Relaxed structures from a DFT study of S on O's site next to interstitial O in SiO2 (P3221)

They can include metastable forms, forms that only their symmetry keeps from distorting, and reference structures, such as a clean host or a free molecule. Many lattices were held, and may come from another functional. Learned potentials proposed many of the starting structures, and made any amorphous part.

A supercell with the defect (48 O, 1 S and 24 Si atoms, charge +1, net moment 1 μB), relaxed in r2SCAN:
73
Lattice="0 -8.5203 -5.416 0 8.5203 -5.416 9.8384 0 -5.416" pbc="T T T"
O 7.512 0.749 -13.659
O 8.632 3.178 -13.234
O 6.063 -1.301 -13.099
Si 9.794 -4.224 -12.772
Si 9.617 4.308 -12.594
Si 6.936 -0.131 -12.428
O 8.857 -3.247 -11.913
O 8.658 5.403 -11.905
O 8.159 -0.732 -11.573
O 3.3 -0.556 -11.498
O 6.077 0.887 -11.543
O 5.802 3.506 -11.501
Si 3.762 -1.974 -10.878
Si 8.697 -2.06 -10.828
Si 8.59 6.57 -10.795
Si 6.269 2.221 -10.647
O 3.18 2.605 -10.39
O 7.605 -5.947 -10.203
O 5.211 -1.829 -10.199
O 7.787 2.481 -10.167
O 2.709 -2.455 -9.75
O 7.676 -2.536 -9.671
S 0.215 1.094 -9.49
O 7.648 6.139 -9.548
O 5.398 1.921 -9.319
Si 1.246 -2.19 -9.154
Si 6.215 -2.304 -9.027
Si 8.772 1.936 -8.998
Si 3.836 2.059 -8.992
Si 6.133 6.257 -8.989
Si 8.218 -6.488 -8.831
O 0.551 -3.556 -8.688
O 3.169 0.668 -8.507
O 5.578 4.816 -8.515
O 5.73 -3.696 -8.365
O 8.184 0.565 -8.389
O 6.252 -1.15 -7.892
O 1.35 -1.143 -7.917
O 3.845 -5.456 -7.831
O 8.93 3.002 -7.781
O 3.648 3.151 -7.82
Si 2.326 -0.011 -7.286
Si 7.175 0.007 -7.256
Si 4.668 4.289 -7.281
Si 4.831 -4.334 -7.183
O 1.574 -7.234 -6.684
O 6.264 1.197 -6.657
O 3.772 5.464 -6.656
O 1.408 1.135 -6.616
O 1.302 -4.591 -6.504
O 3.918 -3.203 -6.495
O 3.284 -0.665 -6.176
O 0.722 3.608 -6.078
O 5.652 3.703 -6.14
O 8.039 -0.583 -6.025
Si 1.821 -5.918 -5.807
Si 6.166 2.319 -5.513
Si 3.767 -2.009 -5.419
Si 1.31 2.25 -5.442
O 0.245 6.929 -4.861
O 0.284 -1.704 -4.755
O 5.199 -1.681 -4.751
O 2.752 2.559 -4.789
O 0.655 -5.994 -4.581
O 2.724 -2.474 -4.268
O 0.369 1.673 -4.262
O 5.206 1.821 -4.324
Si 3.765 2.016 -3.657
Si 1.279 -2.21 -3.591
O 3.314 0.576 -3.083
O 0.697 -3.562 -2.919
O 1.384 -1.084 -2.433
Si 2.404 0.023 -1.873

A supercell with the defect (48 O, 1 S and 24 Si atoms, charge +1, net moment 1 μB), relaxed in HSE06:
73
Lattice="0 -8.5203 -5.416 0 8.5203 -5.416 9.8384 0 -5.416" pbc="T T T"
O 7.519 0.767 -13.641
O 8.637 3.195 -13.24
O 6.075 -1.29 -13.109
Si 9.799 -4.226 -12.772
Si 9.627 4.31 -12.592
Si 6.95 -0.134 -12.427
O 8.87 -3.266 -11.893
O 8.676 5.402 -11.896
O 8.174 -0.751 -11.593
O 3.304 -0.568 -11.505
O 6.098 0.867 -11.521
O 5.807 3.483 -11.515
Si 3.752 -1.981 -10.876
Si 8.695 -2.07 -10.827
Si 8.587 6.571 -10.796
Si 6.27 2.212 -10.645
O 3.168 2.607 -10.384
O 7.589 -5.944 -10.193
O 5.189 -1.835 -10.181
O 7.779 2.484 -10.156
O 2.685 -2.458 -9.766
O 7.658 -2.532 -9.685
O 7.635 6.14 -9.563
S 0.201 1.109 -9.492
O 5.39 1.925 -9.326
Si 1.236 -2.177 -9.154
Si 6.209 -2.299 -9.026
Si 8.771 1.941 -8.999
Si 3.833 2.068 -8.993
Si 6.13 6.263 -8.99
Si 8.209 -6.471 -8.824
O 0.539 -3.535 -8.678
O 3.169 0.683 -8.501
O 5.586 4.826 -8.504
O 5.738 -3.685 -8.351
O 8.189 0.574 -8.384
O 1.358 -1.13 -7.926
O 6.26 -1.141 -7.902
O 3.857 -5.45 -7.843
O 8.937 3.006 -7.788
O 3.655 3.162 -7.828
Si 2.334 -0.009 -7.287
Si 7.181 0.009 -7.26
Si 4.676 4.29 -7.281
Si 4.84 -4.339 -7.182
O 1.581 -7.247 -6.672
O 6.276 1.194 -6.655
O 1.419 1.126 -6.605
O 3.781 5.458 -6.648
O 1.31 -4.608 -6.522
O 3.931 -3.216 -6.483
O 3.291 -0.68 -6.193
O 0.724 3.595 -6.086
O 5.654 3.693 -6.147
O 8.039 -0.59 -6.035
Si 1.819 -5.926 -5.809
Si 6.162 2.314 -5.515
Si 3.764 -2.016 -5.422
Si 1.308 2.243 -5.441
O 2.74 2.56 -4.777
O 0.229 6.946 -4.847
O 0.268 -1.707 -4.738
O 5.184 -1.681 -4.74
O 0.645 -6.003 -4.597
O 2.709 -2.472 -4.283
O 0.358 1.673 -4.272
O 5.192 1.813 -4.34
Si 3.762 2.019 -3.658
Si 1.277 -2.209 -3.59
O 3.315 0.586 -3.075
O 0.706 -3.558 -2.91
O 1.395 -1.082 -2.439
Si 2.411 0.02 -1.873

A supercell with the defect (48 O, 1 S and 24 Si atoms, charge +1, net moment 1 μB), relaxed in PBEsol:
73
Lattice="0 -8.5203 -5.416 0 8.5203 -5.416 9.8384 0 -5.416" pbc="T T T"
O 7.551 0.68 -13.702
O 8.633 3.136 -13.212
O 6.045 -1.32 -13.085
Si 9.781 -4.219 -12.774
Si 9.608 4.298 -12.595
Si 6.932 -0.134 -12.438
O 8.828 -3.234 -11.928
O 8.636 5.409 -11.926
O 6.061 0.934 -11.609
O 8.135 -0.711 -11.528
O 3.301 -0.54 -11.486
O 5.798 3.556 -11.477
Si 3.77 -1.968 -10.877
Si 8.69 -2.058 -10.816
Si 8.589 6.574 -10.8
Si 6.273 2.239 -10.662
O 3.208 2.627 -10.399
O 7.644 -5.958 -10.217
O 5.235 -1.808 -10.216
O 7.804 2.493 -10.19
O 2.729 -2.459 -9.729
O 7.692 -2.56 -9.638
S 0.265 1.066 -9.506
O 7.662 6.128 -9.538
O 5.42 1.898 -9.319
Si 1.248 -2.189 -9.157
Si 6.213 -2.311 -9.022
Si 8.77 1.933 -9.002
Si 3.849 2.054 -8.995
Si 6.134 6.249 -8.992
Si 8.259 -6.53 -8.845
O 0.539 -3.564 -8.708
O 3.166 0.653 -8.532
O 5.579 4.795 -8.53
O 5.699 -3.716 -8.39
O 8.167 0.553 -8.403
O 6.231 -1.167 -7.867
O 1.323 -1.139 -7.909
O 3.809 -5.471 -7.794
O 8.915 2.995 -7.769
O 3.653 3.129 -7.799
Si 2.313 0.002 -7.292
Si 7.159 0.009 -7.251
Si 4.676 4.284 -7.274
Si 4.808 -4.327 -7.178
O 1.562 -7.224 -6.694
O 6.234 1.201 -6.656
O 3.761 5.465 -6.662
O 1.388 1.163 -6.641
O 1.298 -4.561 -6.495
O 3.882 -3.179 -6.518
O 3.271 -0.633 -6.159
O 0.721 3.638 -6.05
O 5.67 3.724 -6.117
O 8.039 -0.562 -6.011
Si 1.836 -5.903 -5.815
Si 6.179 2.325 -5.497
Si 3.762 -1.993 -5.418
Si 1.312 2.261 -5.438
O 0.259 6.944 -4.881
O 0.295 -1.696 -4.767
O 5.213 -1.67 -4.768
O 2.771 2.57 -4.799
O 0.679 -5.988 -4.568
O 5.234 1.834 -4.28
O 2.738 -2.475 -4.246
O 0.384 1.66 -4.248
Si 1.276 -2.217 -3.586
Si 3.765 2.012 -3.645
O 3.308 0.553 -3.102
O 0.691 -3.587 -2.936
O 1.359 -1.096 -2.409
Si 2.395 0.021 -1.873

A supercell with the defect (48 O, 1 S and 24 Si atoms, charge +1, net moment 1 μB), relaxed in RPBE:
73
Lattice="0 -8.5203 -5.416 0 8.5203 -5.416 9.8384 0 -5.416" pbc="T T T"
O 7.526 0.673 -13.741
O 8.617 3.123 -13.19
O 6.05 -1.334 -13.071
Si 9.757 -4.224 -12.764
Si 9.604 4.298 -12.602
Si 6.928 -0.123 -12.449
O 8.791 -3.212 -11.954
O 8.619 5.409 -11.943
O 6.046 0.955 -11.635
O 8.155 -0.665 -11.535
O 3.264 -0.539 -11.456
O 5.8 3.585 -11.469
Si 3.765 -1.973 -10.869
Si 8.697 -2.031 -10.832
Si 8.604 6.565 -10.799
Si 6.269 2.251 -10.667
O 3.214 2.626 -10.408
O 7.651 -5.919 -10.224
O 5.241 -1.79 -10.222
O 7.807 2.5 -10.191
O 2.756 -2.506 -9.702
O 7.711 -2.53 -9.636
S 0.24 1.052 -9.503
O 7.685 6.112 -9.525
O 5.423 1.884 -9.32
Si 1.263 -2.229 -9.147
Si 6.221 -2.301 -9.025
Si 8.767 1.926 -8.996
Si 3.847 2.043 -8.996
Si 6.148 6.24 -8.989
Si 8.245 -6.523 -8.849
O 0.547 -3.61 -8.708
O 3.165 0.633 -8.535
O 5.581 4.78 -8.539
O 5.721 -3.724 -8.41
O 8.178 0.528 -8.413
O 1.331 -1.18 -7.887
O 3.808 -5.456 -7.807
O 6.22 -1.17 -7.847
O 3.637 3.124 -7.798
O 8.884 2.982 -7.745
Si 2.307 -0.009 -7.285
Si 4.663 4.286 -7.279
Si 4.813 -4.311 -7.19
Si 7.167 0.005 -7.244
O 1.533 -7.211 -6.697
O 6.242 1.209 -6.661
O 3.743 5.475 -6.675
O 1.358 1.153 -6.649
O 1.267 -4.547 -6.452
O 3.884 -3.147 -6.548
O 3.278 -0.602 -6.132
O 0.735 3.651 -6.055
O 5.66 3.741 -6.11
O 8.057 -0.555 -5.997
Si 1.822 -5.9 -5.797
Si 6.181 2.336 -5.499
Si 3.775 -1.981 -5.417
Si 1.311 2.261 -5.443
O 0.291 6.905 -4.893
O 0.322 -1.689 -4.804
O 5.237 -1.662 -4.773
O 2.783 2.561 -4.817
O 0.698 -5.991 -4.513
O 5.244 1.818 -4.28
O 2.758 -2.484 -4.238
O 0.392 1.665 -4.237
Si 1.281 -2.217 -3.599
Si 3.77 2.008 -3.648
O 3.315 0.548 -3.085
O 0.683 -3.593 -2.957
O 1.337 -1.091 -2.416
Si 2.376 0.023 -1.864
